Relaxed surfaces of AgTmTe2 (P-3m1)

Miller indices refer to the conventional cell with roughly a = 4.3 Å, c = 7.0 Å. A slab's termination, or an adsorbate's site, needn't be the most stable one. Unless it was free, the lattice is the bulk crystal's, which may come from another functional.

A (10-11) slab (10 Ag, 20 Te and 10 Tm atoms), relaxed in r2SCAN+rVV10:
40
Lattice="8.1637 0 0 -2.2519 8.2743 0 0 0 31.6738" pbc="T T F"
Te 2.813 7.454 8.34
Te 4.07 3.326 8.451
Tm 2.805 0.774 9.4
Tm 1.743 4.921 9.4
Te 0.192 2.316 9.495
Te -0.917 6.383 9.494
Ag 4.861 7.978 10.052
Ag 5.602 2.156 10.505
Ag 4.835 5.085 10.514
Te 3.324 0.912 12.275
Te 2.211 5.039 12.282
Tm 0.642 2.39 12.516
Tm -0.488 6.539 12.503
Te 6.211 3.908 12.841
Te 5.085 8.049 12.871
Ag 3.64 3.217 14.235
Ag 2.525 7.346 14.168
Te 1.067 2.524 15.538
Te -0.048 6.641 15.526
Tm 6.601 4.024 15.837
Tm 5.505 8.158 15.836
Te 5.127 1.384 16.136
Te 3.99 5.541 16.148
Ag 2.553 0.69 17.438
Ag 1.417 4.835 17.506
Te 8.147 -0.001 18.833
Te 7.021 4.133 18.802
Tm 5.552 1.517 19.158
Tm 4.43 5.643 19.17
Te 2.87 2.996 19.399
Te 1.731 7.143 19.391
Ag 0.592 1.751 21.169
Ag -0.893 7.097 21.16
Ag -0.919 4.204 21.622
Te 6.002 1.591 22.179
Te 4.859 5.798 22.18
Tm 3.388 3.133 22.274
Tm 2.199 7.261 22.274
Te 2.124 0.582 23.223
Te 1.129 4.728 23.333

A (10-11) slab (5 Ag, 10 Te and 5 Tm atoms), relaxed in r2SCAN+rVV10 with the first 8 atoms held:
20
Lattice="4.2876 0 0 2.1438 7.8772 0 0 0 30.3003" pbc="T T F"
Ag 4.288 2.626 12.826
Te 2.144 7.822 14.2
Tm 4.288 5.69 14.463
Te 2.144 3.558 14.727
Ag 2.144 0.876 16.101
Te 4.288 6.071 17.474
Tm 2.144 3.939 17.738
Te 4.288 1.807 18.002
Te 4.288 3.291 7.481
Tm 2.144 1.354 8.165
Te 2.144 7.109 8.181
Ag 2.144 4.429 9.007
Te 2.146 1.642 11.075
Tm 2.147 7.347 11.124
Te 4.29 5.246 11.519
Ag 2.144 7.212 19.399
Ag 4.288 5.621 20.265
Tm 4.288 2.03 20.906
Te 2.144 4.093 21.094
Te 2.144 0.123 21.69

A (0001) slab (4 Ag, 8 Te and 4 Tm atoms), relaxed in r2SCAN+rVV10:
16
Lattice="4.2876 0 0 0 7.4264 0 0 0 29.1942" pbc="T T F"
Ag 0 0.027 8.217
Te 0 2.534 9.325
Te 2.144 6.11 9.336
Tm 2.144 3.644 11.076
Tm 0 0.049 11.178
Te 0 4.946 12.827
Te 2.144 1.231 12.924
Ag 2.144 3.776 14.558
Ag 0 7.363 14.636
Te 0 2.482 16.271
Te 2.144 6.194 16.367
Tm 2.144 3.664 18.016
Tm 0 0.069 18.118
Te 2.144 1.18 19.869
Te 0 5.03 19.859
Ag 2.144 3.686 20.977

A (10-12) slab (6 Ag, 12 Te and 6 Tm atoms), relaxed in r2SCAN+rVV10:
24
Lattice="4.2876 0 0 0 10.1692 0 0 0 28.8568" pbc="T T F"
Te 2.144 0.09 7.626
Te 2.144 4.184 7.82
Tm 0 2.07 8.13
Ag 2.144 6.477 9.18
Ag 0 4.631 10.02
Te 0 7.78 10.307
Tm 2.144 9.879 10.58
Te 0 1.834 11.068
Te 2.144 5.03 12.643
Ag 2.144 2.085 13.196
Tm 0 7.081 13.259
Te 2.144 9.238 13.569
Te 0 2.288 15.288
Tm 2.144 4.445 15.598
Ag 0 9.441 15.661
Te 0 6.496 16.213
Te 2.144 9.692 17.789
Tm 0 1.647 18.277
Te 2.144 3.746 18.55
Ag 2.144 6.895 18.837
Ag 0 5.049 19.677
Tm 2.144 9.456 20.726
Te 0 7.342 21.037
Te 0 1.267 21.231

A (10-13) slab (14 Ag, 28 Te and 14 Tm atoms), relaxed in r2SCAN+rVV10:
56
Lattice="8.5752 0 0 2.1438 13.1283 0 0 0 29.0543" pbc="T T F"
Te 4.291 3.201 7.789
Te 8.575 3.252 7.771
Ag 8.567 0.507 8.059
Tm 2.188 5.007 8.837
Tm 6.389 5.014 8.836
Te 8.578 7.095 9.242
Te 4.287 7.149 9.276
Te 8.55 12.839 9.661
Te 4.312 12.85 9.657
Ag 8.574 9.85 9.891
Ag 4.29 9.911 9.883
Tm 4.291 1.78 10.405
Tm 8.575 1.844 10.621
Ag 2.134 6.854 11.411
Ag 6.442 6.877 11.399
Te 2.167 3.754 11.48
Te 6.411 3.76 11.481
Te 2.144 9.847 11.78
Te 6.432 9.857 11.786
Tm 4.28 11.844 12.571
Tm 8.584 11.839 12.571
Te 4.289 0.702 13.297
Te 8.575 0.699 13.396
Ag 4.317 3.713 13.595
Ag 8.544 3.731 13.575
Te 4.288 6.687 13.675
Te 8.575 6.685 13.673
Tm 2.144 8.665 14.527
Tm 6.431 8.665 14.527
Te 4.288 10.645 15.382
Te 8.574 10.643 15.38
Ag 2.175 0.47 15.48
Ag 6.402 0.488 15.46
Te 2.144 3.502 15.658
Te 6.43 3.499 15.757
Tm 4.279 5.491 16.483
Tm 8.583 5.486 16.483
Te 2.143 7.483 17.274
Te 6.431 7.473 17.269
Te 4.308 0.442 17.573
Te 8.552 0.448 17.574
Ag 2.153 10.476 17.643
Ag 6.421 10.453 17.655
Tm 2.144 2.358 18.433
Tm 6.428 2.422 18.649
Ag 8.573 7.419 19.172
Ag 4.289 7.48 19.164
Te 4.313 4.491 19.393
Te 8.551 4.48 19.397
Te 4.285 10.235 19.812
Te 8.576 10.181 19.778
Tm 2.099 12.323 20.217
Tm 6.473 12.316 20.219
Ag 2.152 3.695 20.996
Te 2.144 0.949 21.284
Te 6.428 1 21.266
